Relaxed point defects in MgPtB2O6 (R-3)

Each is one defect in a periodic cell, named by the atoms that it adds and removes. Nearby atoms may have rearranged, and its site needn't be the most stable one. Unless it was free, the lattice is the bulk crystal's, which may come from another functional.

One O vacancy (B26Mg13O77Pt13), relaxed in r2SCAN:
129
Lattice="-2.3305 9.4185 4.9029 9.3219 -2.691 4.9029 6.9914 6.7275 -4.9029" pbc="T T T"
Pt 4.654 5.444 -2.473
Pt 9.337 5.398 -2.46
Pt 6.992 9.178 -2.356
B 7.093 7.016 -1.546
O 6.255 5.961 -1.354
B 4.656 2.739 -1.308
O 4 3.945 -1.257
O 8.637 3.918 -1.27
O 10.961 5.556 -1.274
B 11.675 6.733 -1.311
O 3.699 6.756 -1.283
O 8.418 6.817 -1.31
B 4.687 10.698 -1.29
O 8.643 9.521 -1.226
O 6.048 10.596 -1.213
Mg 2.295 4.044 0.022
Mg 11.647 4.032 -0.011
Mg 7 4.078 0.012
Mg 9.367 8.087 0.023
Mg 6.978 12.07 -0.014
Mg 4.547 8.069 0.1
O 0.982 1.306 1.213
O 0.67 4.191 1.199
O 14.619 4.178 1.207
O 7.621 8.204 1.211
O 3.047 0.138 1.262
B 2.355 1.326 1.288
B 6.998 1.349 1.309
O 5.626 1.366 1.266
O 10.277 1.362 1.265
O 3.037 2.517 1.274
O 7.696 2.534 1.266
O 12.357 2.508 1.265
O 5.332 4.196 1.26
O 9.993 4.191 1.267
O 3.279 5.41 1.271
B 4.649 5.387 1.312
O 7.948 5.415 1.252
B 9.323 5.39 1.308
O 12.579 5.399 1.26
B 13.952 5.379 1.289
O 14.691 6.515 1.323
O 0.688 6.585 1.305
O 5.352 6.571 1.269
O 10.023 6.572 1.277
O 2.968 8.223 1.319
O 12.326 8.209 1.279
B 2.306 9.428 1.336
O 5.592 9.428 1.291
B 6.97 9.414 1.305
O 10.285 9.434 1.296
B 11.662 9.412 1.324
O 3.022 10.6 1.281
O 7.674 10.592 1.289
O 9.983 12.248 1.268
O 5.32 12.261 1.275
O 3.285 13.505 1.271
B 4.659 13.466 1.313
O 7.941 13.463 1.287
O 5.365 14.644 1.282
Pt 4.669 2.692 2.447
Pt 9.323 2.694 2.445
Pt 6.985 6.73 2.443
Pt 2.313 6.712 2.474
Pt 11.645 6.723 2.462
Pt 4.648 10.778 2.464
Pt 9.313 10.762 2.457
O 8.619 -1.178 3.63
O 6.056 -0.022 3.64
B 9.322 0.006 3.589
O 10.695 -0.01 3.626
O 4.02 1.206 3.636
O 8.643 1.199 3.609
O 6.294 2.857 3.635
O 10.96 2.866 3.612
B 2.314 3.993 3.588
O 3.696 4.008 3.623
B 6.995 4.036 3.591
O 8.37 4.022 3.624
B 11.64 4.053 3.587
O 1.64 5.194 3.628
O 6.324 5.238 3.629
O 10.964 5.246 3.646
O 3.958 6.888 3.646
O 8.613 6.887 3.625
B -0.004 8.059 3.602
B 4.657 8.069 3.602
O 6.033 8.055 3.63
B 9.318 8.067 3.595
O 10.693 8.05 3.646
O 13.355 9.224 3.637
O -0.672 9.261 3.63
O 3.99 9.274 3.642
O 8.639 9.263 3.624
O 6.273 10.948 3.64
O 10.946 10.922 3.628
O 1.633 10.966 3.633
O 3.707 12.145 3.627
B 6.975 12.128 3.594
O 8.349 12.099 3.632
B 11.652 12.103 3.584
O 13.023 12.077 3.632
O 10.976 13.301 3.616
O 13.263 6.846 3.663
O -0.707 6.876 3.655
O 1.369 8.044 3.652
Mg 7.03 1.339 4.935
Mg 4.656 5.369 4.9
Mg 9.311 5.372 4.923
Mg 2.344 9.424 4.897
Mg 6.988 9.416 4.904
Mg 11.668 9.417 4.9
O 7.957 2.699 6.189
B 9.35 2.667 6.2
O 5.375 3.861 6.177
O 7.654 5.516 6.181
B 2.328 6.724 6.219
O 5.613 6.74 6.17
B 6.987 6.716 6.218
O 10.261 6.752 6.182
O 3.032 7.902 6.173
O 7.693 7.897 6.178
O 5.337 9.566 6.17
O 9.993 9.556 6.179
B 9.32 10.751 6.217
Pt 7.002 4.013 7.36
Pt 4.664 8.071 7.35
Pt 9.317 8.076 7.362
Mg 6.989 6.716 9.772
